Relaxed structures from a DFT study of ZrCl4 adsorbed on α-cristobalite SiO2(101) with 2.4 OSiMe3 and 2.4 OH per nm²

They can include metastable forms and reference structures, such as a clean host or a free molecule. Learned potentials proposed many of the starting structures, and made any amorphous part.

A slab (C12Cl4H48O64Si36Zr), relaxed in r2SCAN+rVV10 with the first 40 atoms held:
165
Lattice="12.8567 0 0 -2.0524 12.6918 0 0 0 33" pbc="T T F"
H 7.08 2.814 5
H 3.353 5.987 5
H -0.375 9.16 5
H 8.755 12.333 5
H 1.73 0.184 5.474
H 10.859 3.357 5.474
H 7.132 6.53 5.474
H 3.405 9.703 5.474
O 5.86 1.102 6.332
O 2.133 4.275 6.332
O 11.262 7.448 6.332
O 7.535 10.621 6.332
Si 6.589 2.542 6.355
Si 2.862 5.715 6.355
Si -0.866 8.888 6.355
Si 8.264 12.061 6.355
Si 2.254 0.294 6.843
O 9.267 0.518 6.773
Si 11.383 3.467 6.843
O 5.539 3.691 6.773
Si 7.656 6.64 6.843
O 1.812 6.864 6.773
Si 3.929 9.813 6.843
O 10.941 10.037 6.773
O 0 2.816 6.898
O 9.129 5.989 6.898
O 5.402 9.162 6.898
O 1.675 12.335 6.898
Si 5.232 0.017 7.345
O 2.383 1.84 7.29
Si 1.505 3.19 7.345
O 11.512 5.013 7.29
Si 10.634 6.363 7.345
O 7.785 8.186 7.29
Si 6.907 9.536 7.345
O 4.058 11.358 7.29
O 7.806 2.577 7.414
O 4.078 5.75 7.414
O 0.351 8.923 7.414
O 9.48 12.096 7.414
Si 9.104 1.722 7.832
Si 5.38 4.893 7.844
Si 1.647 8.067 7.834
Si 10.778 11.234 7.849
O 10.412 2.669 7.868
O 6.681 5.848 7.863
O 2.954 9.016 7.864
O -0.778 12.195 7.867
O 5.256 0.631 8.846
O 10.677 6.99 8.833
O 6.941 10.16 8.842
O 1.507 3.812 8.854
O 8.894 1.097 9.299
O 5.216 4.273 9.321
O 1.423 7.446 9.299
O 10.593 10.637 9.339
O 5.975 8.167 10.221
O 2.172 11.352 10.21
Si 4.873 0.135 10.339
O 0.549 1.863 10.279
O 9.721 5.023 10.256
Si 10.325 6.522 10.341
Si 6.571 9.664 10.337
Si 1.189 3.355 10.372
O 3.703 6.902 10.525
O 11.131 0.541 10.623
Si 9.614 1.103 10.736
O 7.459 3.774 10.683
Si 2.207 7.467 10.707
O -0.069 10.064 10.726
Si 5.936 4.296 10.769
Si -1.579 10.619 10.804
O 3.776 1.119 11.006
O 9.225 7.511 10.97
O 5.448 10.624 10.996
O 0.094 4.287 11.127
Si 12.602 0.823 11.196
O 11.665 6.571 11.236
Si 5.143 7.189 11.209
O 6.177 0.162 11.285
O 9.732 2.604 11.327
O 2.518 3.38 11.277
Si 8.947 4.025 11.265
O 2.27 8.969 11.298
O 7.861 9.719 11.293
Si 1.436 10.353 11.255
O 5.926 5.791 11.38
O -1.51 12.144 11.391
O 8.768 0.162 11.713
O 5.119 3.291 11.723
O 1.412 6.505 11.718
O 10.414 9.709 11.8
Si 3.731 2.482 11.874
Si 0.01 5.724 11.899
Si 9.06 8.823 11.907
Si 5.358 11.987 11.87
O 12.479 1.531 12.718
H 12.077 2.417 12.689
O 8.945 4.689 12.736
O 4.986 7.828 12.689
H 4.678 8.736 12.766
O 1.485 10.939 12.755
H 0.835 11.579 13.066
H -0.093 8.599 13.22
O 3.496 2.163 13.433
O 8.771 8.411 13.414
O 5.152 11.633 13.421
H 6.449 1.987 13.514
H 9.2 4.139 13.484
O -0.216 5.533 13.478
H 3.808 5.279 13.608
H 11.15 8.28 13.849
H 8.156 1.72 13.898
Cl 8.669 11.766 13.928
H 5.29 4.48 14.13
C -0.651 8.292 14.109
C 7.136 1.637 14.289
H 0.943 3.601 14.315
H 2.371 7.153 14.302
C 4.263 4.713 14.424
H 7.319 5.89 14.464
H 2.301 12.644 14.65
Si -0.03 6.654 14.718
H 6.424 9.861 14.657
Cl -0.656 12.423 14.672
Zr 12.086 0.71 14.836
Cl 10.832 2.781 14.835
Si 3.373 3.123 14.792
Si 4.784 12.547 14.776
Si 8.2 8.134 14.948
H 5.741 8.245 14.865
H -0.499 9.071 14.861
H 2.896 11.035 15.048
H 7.066 2.317 15.14
H 8.947 5.759 15.128
C 1.549 3.291 15.166
C 8.006 6.303 15.205
C 1.758 6.901 15.17
C 6.533 8.918 15.192
C 3.042 12.102 15.235
H 4.311 5.371 15.293
H 1.231 2.306 15.532
H 2.209 6.044 15.666
H 1.811 7.746 15.863
H 1.358 3.988 15.982
H 10.823 5.933 16.002
H 9.55 9.919 16.026
H 6.931 12.09 16.012
H 10.38 8.367 16.14
H 5.159 2.108 16.23
C -0.963 6.009 16.19
H 7.589 6.12 16.2
C 9.404 8.848 16.177
C 5.866 12.137 16.234
C 4.099 2.339 16.31
H 6.393 9.118 16.257
H 2.853 12.289 16.293
H -0.613 5.017 16.48
H 3.565 1.43 16.589
H 5.573 11.194 16.695
H 7.772 0.233 16.98
H -0.821 6.677 17.043
Cl 11.847 0.383 17.145
H 3.977 3.057 17.127
H 9.005 8.711 17.186

A slab (C12Cl4H48O64Si36Zr), relaxed in r2SCAN+rVV10 with the first 40 atoms held:
165
Lattice="12.8567 0 0 -2.0524 12.6918 0 0 0 33" pbc="T T F"
H 7.08 2.814 5
H 3.353 5.987 5
H -0.375 9.16 5
H 8.755 12.333 5
H 1.73 0.184 5.474
H 10.859 3.357 5.474
H 7.132 6.53 5.474
H 3.405 9.703 5.474
O 5.86 1.102 6.332
O 2.133 4.275 6.332
O 11.262 7.448 6.332
O 7.535 10.621 6.332
Si 6.589 2.542 6.355
Si 2.862 5.715 6.355
Si -0.866 8.888 6.355
Si 8.264 12.061 6.355
Si 2.254 0.294 6.843
O 9.267 0.518 6.773
Si 11.383 3.467 6.843
O 5.539 3.691 6.773
Si 7.656 6.64 6.843
O 1.812 6.864 6.773
Si 3.929 9.813 6.843
O 10.941 10.037 6.773
O 0 2.816 6.898
O 9.129 5.989 6.898
O 5.402 9.162 6.898
O 1.675 12.335 6.898
Si 5.232 0.017 7.345
O 2.383 1.84 7.29
Si 1.505 3.19 7.345
O 11.512 5.013 7.29
Si 10.634 6.363 7.345
O 7.785 8.186 7.29
Si 6.907 9.536 7.345
O 4.058 11.358 7.29
O 7.806 2.577 7.414
O 4.078 5.75 7.414
O 0.351 8.923 7.414
O 9.48 12.096 7.414
Si 9.104 1.722 7.835
Si 5.378 4.893 7.841
Si 1.648 8.066 7.835
O 10.413 2.669 7.866
O 6.682 5.846 7.864
O 2.955 9.015 7.865
Si 10.778 11.234 7.851
O -0.778 12.195 7.867
O 5.253 0.629 8.847
O 10.681 6.995 8.831
O 6.941 10.159 8.842
O 1.505 3.795 8.86
O 8.895 1.118 9.31
O 5.191 4.283 9.318
O 1.43 7.441 9.3
O 10.592 10.631 9.338
O 9.755 4.986 10.224
O 5.96 8.16 10.202
O 2.163 11.354 10.213
Si 4.872 0.133 10.342
O 0.575 1.845 10.321
Si 10.337 6.492 10.327
Si 6.565 9.653 10.332
Si 1.199 3.344 10.384
O 3.701 6.887 10.547
O 11.128 0.58 10.63
O 7.455 3.779 10.621
Si 2.206 7.464 10.712
O -0.073 10.062 10.737
Si 9.605 1.123 10.753
Si 5.933 4.294 10.752
Si -1.589 10.6 10.808
O 3.784 1.122 11.015
O 9.206 7.443 10.975
O 5.454 10.612 11.006
O 0.103 4.283 11.126
Si 12.597 0.817 11.227
Si 8.926 4.036 11.244
O 11.663 6.558 11.238
Si 5.148 7.183 11.207
O 6.182 0.152 11.278
O 2.535 3.389 11.279
O 2.273 8.969 11.293
O 7.859 9.676 11.285
Si 1.435 10.351 11.261
O 9.692 2.615 11.375
O 5.948 5.789 11.376
O -1.548 12.116 11.413
O 8.772 0.15 11.71
O 5.132 3.292 11.72
O 1.405 6.511 11.725
O 10.411 9.651 11.78
Si 3.741 2.487 11.88
Si 0.012 5.714 11.902
Si 9.054 8.775 11.892
Si 5.361 11.981 11.874
O 8.893 4.667 12.732
O 5.025 7.823 12.69
O 12.473 1.492 12.758
H 12.042 2.365 12.769
H 4.711 8.729 12.774
O 1.492 10.929 12.762
H 8.517 5.544 12.856
H 0.838 11.556 13.091
H -0.084 8.589 13.244
O 3.51 2.176 13.44
O 8.752 8.315 13.389
O 5.152 11.63 13.423
H 6.444 1.983 13.503
O -0.218 5.523 13.479
H 3.811 5.287 13.602
H 11.148 8.272 13.849
H 8.154 1.756 13.889
Cl 8.688 11.684 13.879
H 5.3 4.491 14.113
C -0.656 8.278 14.123
C 7.137 1.644 14.277
H 2.35 7.157 14.328
H 0.961 3.64 14.354
C 4.277 4.728 14.416
H 7.141 5.909 14.599
H 6.45 9.877 14.621
Si -0.043 6.634 14.728
Cl -0.613 12.422 14.694
H 2.313 12.646 14.661
Si 3.392 3.136 14.8
Si 4.796 12.559 14.775
Zr 12.082 0.608 14.873
Cl 10.883 2.67 14.941
Si 8.192 8.118 14.944
H 5.737 8.283 14.894
H -0.513 9.051 14.883
H 7.056 2.328 15.125
H 8.827 5.678 15.087
H 2.913 11.042 15.068
C 1.575 3.305 15.188
C 7.941 6.296 15.238
C 1.741 6.886 15.193
C 6.549 8.949 15.184
C 3.058 12.11 15.247
H 4.33 5.39 15.281
H 1.246 2.315 15.525
H 2.199 6.026 15.675
H 1.786 7.722 15.897
H 9.662 9.857 15.935
H 1.399 3.981 16.027
H 10.8 5.857 15.955
H 6.951 12.063 15.98
C 9.432 8.812 16.144
H 5.191 2.124 16.228
C 11.861 5.966 16.177
H 10.368 8.255 16.151
H 6.431 9.189 16.243
C 5.893 12.151 16.223
C 4.132 2.359 16.315
H 7.612 6.15 16.271
H 2.872 12.304 16.304
H -0.625 4.983 16.47
H 3.597 1.453 16.602
H 5.579 11.23 16.714
H 7.842 0.27 16.951
H -0.897 6.633 17.038
H 4.018 3.081 17.13
Cl 11.831 0.132 17.157
H 9.012 8.765 17.153

A slab (C12Cl4H48O64Si36Zr), relaxed in r2SCAN+rVV10 with the first 40 atoms held:
165
Lattice="12.8567 0 0 -2.0524 12.6918 0 0 0 33" pbc="T T F"
H 7.08 2.814 5
H 3.353 5.987 5
H -0.375 9.16 5
H 8.755 12.333 5
H 1.73 0.184 5.474
H 10.859 3.357 5.474
H 7.132 6.53 5.474
H 3.405 9.703 5.474
O 5.86 1.102 6.332
O 2.133 4.275 6.332
O 11.262 7.448 6.332
O 7.535 10.621 6.332
Si 6.589 2.542 6.355
Si 2.862 5.715 6.355
Si -0.866 8.888 6.355
Si 8.264 12.061 6.355
Si 2.254 0.294 6.843
O 9.267 0.518 6.773
Si 11.383 3.467 6.843
O 5.539 3.691 6.773
Si 7.656 6.64 6.843
O 1.812 6.864 6.773
Si 3.929 9.813 6.843
O 10.941 10.037 6.773
O 0 2.816 6.898
O 9.129 5.989 6.898
O 5.402 9.162 6.898
O 1.675 12.335 6.898
Si 5.232 0.017 7.345
O 2.383 1.84 7.29
Si 1.505 3.19 7.345
O 11.512 5.013 7.29
Si 10.634 6.363 7.345
O 7.785 8.186 7.29
Si 6.907 9.536 7.345
O 4.058 11.358 7.29
O 7.806 2.577 7.414
O 4.078 5.75 7.414
O 0.351 8.923 7.414
O 9.48 12.096 7.414
Si 9.104 1.723 7.834
Si 5.378 4.892 7.843
Si 1.648 8.067 7.834
O 10.413 2.669 7.866
O 6.682 5.846 7.864
O 2.955 9.015 7.865
Si 10.778 11.233 7.851
O -0.778 12.195 7.867
O 5.267 0.628 8.846
O 10.68 7 8.829
O 6.94 10.158 8.843
O 1.505 3.803 8.856
O 8.893 1.119 9.31
O 5.192 4.283 9.323
O 1.424 7.447 9.3
O 10.6 10.627 9.339
O 9.722 5.005 10.21
O 5.947 8.178 10.221
O 2.171 11.358 10.213
Si 4.876 0.14 10.341
O 0.564 1.85 10.305
Si 10.321 6.504 10.323
Si 6.561 9.668 10.338
Si 1.184 3.351 10.375
O 3.692 6.887 10.546
O 11.123 0.582 10.63
O 7.438 3.772 10.651
Si 2.198 7.467 10.713
Si 9.606 1.138 10.751
Si 5.918 4.298 10.766
O -0.067 10.07 10.756
Si -1.585 10.604 10.811
O 3.78 1.139 10.983
O 9.197 7.463 10.968
O 5.458 10.642 11.003
O 0.084 4.291 11.105
Si 12.596 0.822 11.218
Si 8.919 4.046 11.243
O 11.642 6.56 11.243
Si 5.135 7.188 11.213
O 6.173 0.165 11.296
O 2.512 3.396 11.281
O 2.276 8.972 11.298
O 7.857 9.694 11.289
Si 1.445 10.36 11.267
O 9.704 2.635 11.357
O 5.942 5.799 11.378
O -1.546 12.124 11.403
O 8.768 0.186 11.723
O 5.099 3.316 11.74
O 1.388 6.516 11.721
O 10.411 9.659 11.785
Si 3.717 2.488 11.872
Si -0.003 5.715 11.895
Si 9.049 8.789 11.894
Si 5.365 12.005 11.881
O 12.479 1.499 12.749
O 8.911 4.675 12.731
O 4.998 7.814 12.701
H 12.024 2.36 12.762
H 4.664 8.712 12.793
O 1.52 10.956 12.763
H 8.511 5.539 12.87
H 0.848 11.568 13.087
H -0.07 8.584 13.266
O 3.465 2.133 13.418
O 8.743 8.324 13.389
O 5.185 11.646 13.431
O -0.225 5.505 13.47
H 6.04 1.888 13.668
H 7.805 1.85 13.754
H 3.903 5.205 13.817
H 11.16 8.266 13.862
Cl 8.708 11.657 13.898
C -0.645 8.263 14.138
C 6.884 1.63 14.306
H 5.336 4.308 14.325
H 2.349 7.116 14.316
H 0.934 3.586 14.357
H 6.385 9.825 14.547
C 4.311 4.568 14.606
H 7.117 5.905 14.552
Cl -0.61 12.382 14.633
Si -0.043 6.607 14.726
Si 3.346 2.993 14.84
Si 4.874 12.529 14.821
Zr 12.098 0.603 14.855
Cl 10.832 2.634 14.901
Si 8.159 8.111 14.935
H 5.704 8.238 14.913
H -0.5 9.025 14.909
H 2.44 12.042 14.903
H 8.791 5.667 15.082
H 6.884 2.299 15.17
C 1.529 3.238 15.201
C 7.903 6.287 15.21
C 1.747 6.832 15.183
C 6.507 8.933 15.162
H 4.356 5.162 15.52
H 3.417 10.691 15.461
C 3.314 11.78 15.497
H 1.157 2.269 15.559
H 2.201 5.954 15.638
H 9.067 0.433 15.904
H 10.787 5.847 15.935
H 1.811 7.65 15.906
H 1.373 3.932 16.028
H 9.589 9.849 15.988
H 10.335 8.258 16.137
C 6.217 12.411 16.108
C 11.849 5.939 16.166
H 7.546 6.139 16.235
C 9.386 8.79 16.157
H 6.387 9.224 16.208
H 6.661 11.427 16.236
H 5.056 1.849 16.273
C 3.988 2.047 16.301
H 3.462 1.099 16.421
H -0.655 4.947 16.452
H 3.131 12.067 16.533
H -0.907 6.596 17.034
H 7.827 0.01 17.067
Cl 11.949 0.192 17.161
H 3.786 2.651 17.192
H 8.972 8.692 17.164

A slab (C12Cl4H48O64Si36Zr), relaxed in r2SCAN+rVV10 with the first 40 atoms held:
165
Lattice="12.8567 0 0 -2.0524 12.6918 0 0 0 33" pbc="T T F"
H 7.08 2.814 5
H 3.353 5.987 5
H -0.375 9.16 5
H 8.755 12.333 5
H 1.73 0.184 5.474
H 10.859 3.357 5.474
H 7.132 6.53 5.474
H 3.405 9.703 5.474
O 5.86 1.102 6.332
O 2.133 4.275 6.332
O 11.262 7.448 6.332
O 7.535 10.621 6.332
Si 6.589 2.542 6.355
Si 2.862 5.715 6.355
Si -0.866 8.888 6.355
Si 8.264 12.061 6.355
Si 2.254 0.294 6.843
O 9.267 0.518 6.773
Si 11.383 3.467 6.843
O 5.539 3.691 6.773
Si 7.656 6.64 6.843
O 1.812 6.864 6.773
Si 3.929 9.813 6.843
O 10.941 10.037 6.773
O 0 2.816 6.898
O 9.129 5.989 6.898
O 5.402 9.162 6.898
O 1.675 12.335 6.898
Si 5.232 0.017 7.345
O 2.383 1.84 7.29
Si 1.505 3.19 7.345
O 11.512 5.013 7.29
Si 10.634 6.363 7.345
O 7.785 8.186 7.29
Si 6.907 9.536 7.345
O 4.058 11.358 7.29
O 7.806 2.577 7.414
O 4.078 5.75 7.414
O 0.351 8.923 7.414
O 9.48 12.096 7.414
Si 9.104 1.721 7.84
Si 5.376 4.892 7.845
Si 1.649 8.071 7.834
O 10.41 2.671 7.866
O 6.682 5.843 7.866
O 2.958 9.015 7.865
Si 10.777 11.235 7.854
O -0.774 12.19 7.865
O 5.282 0.641 8.833
O 10.685 6.988 8.833
O 6.964 10.15 8.843
O 1.494 3.791 8.862
O 8.892 1.124 9.321
O 5.166 4.297 9.329
O 1.419 7.488 9.314
O 10.584 10.639 9.343
O 9.654 5.039 10.241
O 5.917 8.193 10.224
O 2.107 11.397 10.196
Si 4.831 0.173 10.308
O 0.479 1.887 10.341
Si 10.274 6.532 10.324
Si 6.527 9.684 10.325
Si 1.123 3.368 10.383
O 3.648 6.95 10.614
O 11.085 0.58 10.708
O 7.381 3.784 10.68
Si 2.152 7.53 10.747
Si 9.579 1.146 10.78
Si 5.866 4.321 10.786
O -0.112 10.087 10.781
Si -1.621 10.661 10.826
O 3.727 1.197 10.883
O 9.151 7.541 10.897
O 5.39 10.686 10.89
O 0.039 4.363 11.067
Si 5.11 7.225 11.243
O 6.1 0.196 11.302
Si 12.55 0.872 11.331
O 2.441 3.424 11.317
Si 8.863 4.062 11.265
O 11.557 6.594 11.296
O 7.772 9.731 11.349
Si 1.391 10.422 11.279
O 9.637 2.648 11.385
O 5.896 5.823 11.394
O 2.217 9.031 11.354
O -1.551 12.17 11.409
O 8.704 0.195 11.74
O 1.317 6.584 11.734
Si 3.661 2.5 11.84
O 5.032 3.353 11.766
O 10.344 9.737 11.803
Si 5.296 12.007 11.821
Si -0.057 5.753 11.899
Si 9.009 8.828 11.874
O 5.028 7.862 12.732
O 12.48 1.446 12.847
O 8.845 4.688 12.759
H 4.647 8.74 12.842
O 1.448 11.076 12.762
H 8.488 5.572 12.881
H 1.089 11.96 12.89
H 12.037 2.287 13.002
H 0.089 8.617 13.169
O 3.435 1.993 13.347
O 8.746 8.294 13.357
O 5.095 11.569 13.355
O -0.245 5.54 13.487
H 7.911 1.968 13.786
H 11.345 8.351 13.843
H 6.21 1.63 14.118
H 2.538 6.887 14.082
C -0.447 8.334 14.076
H 4.195 4.89 14.234
H 7.793 11.445 14.163
H 1.14 3.811 14.415
C 7.226 1.5 14.499
H 6.358 9.607 14.641
H 9.994 0.388 14.749
Si 0.125 6.671 14.676
Si 5.562 12.384 14.735
H 5.478 3.809 14.777
H -0.25 9.112 14.818
Si 3.306 2.652 14.87
C 7.416 12.135 14.922
H 0.934 2.164 15
C 4.448 4.121 14.968
H 7.524 5.79 14.96
C 1.959 6.732 14.994
H 5.872 7.968 15.041
Si 8.335 8.133 14.956
C 1.516 3.08 15.131
H 9.286 5.814 15.053
Cl 10.669 3.069 15.176
C 6.606 8.744 15.258
H 7.31 2.053 15.439
C 8.38 6.321 15.387
H 2.319 5.823 15.476
H 9.745 10.082 15.529
H 2.173 7.568 15.667
H 3.255 0.407 15.896
H 3.518 11.641 15.872
H 7.69 11.732 15.898
H 4.415 4.585 15.957
C 9.552 9.105 15.976
H 4.854 1.137 16.088
C 3.784 1.342 16.097
H 1.35 3.469 16.14
H 10.508 8.593 16.079
C 4.58 11.645 16.126
H 11.059 6.091 16.168
C -0.715 6.169 16.255
H 6.504 9.034 16.307
H 4.877 10.614 16.321
H 8.316 6.206 16.473
Cl 10.679 12.647 16.538
H -0.337 5.207 16.604
Zr 11.303 1.74 16.986
H -0.492 6.907 17.03
H 9.154 9.273 16.98
H 4.706 12.214 17.05
H 3.514 1.658 17.109
Cl 9.381 1.028 18.099
Cl -0.465 3.078 18.546
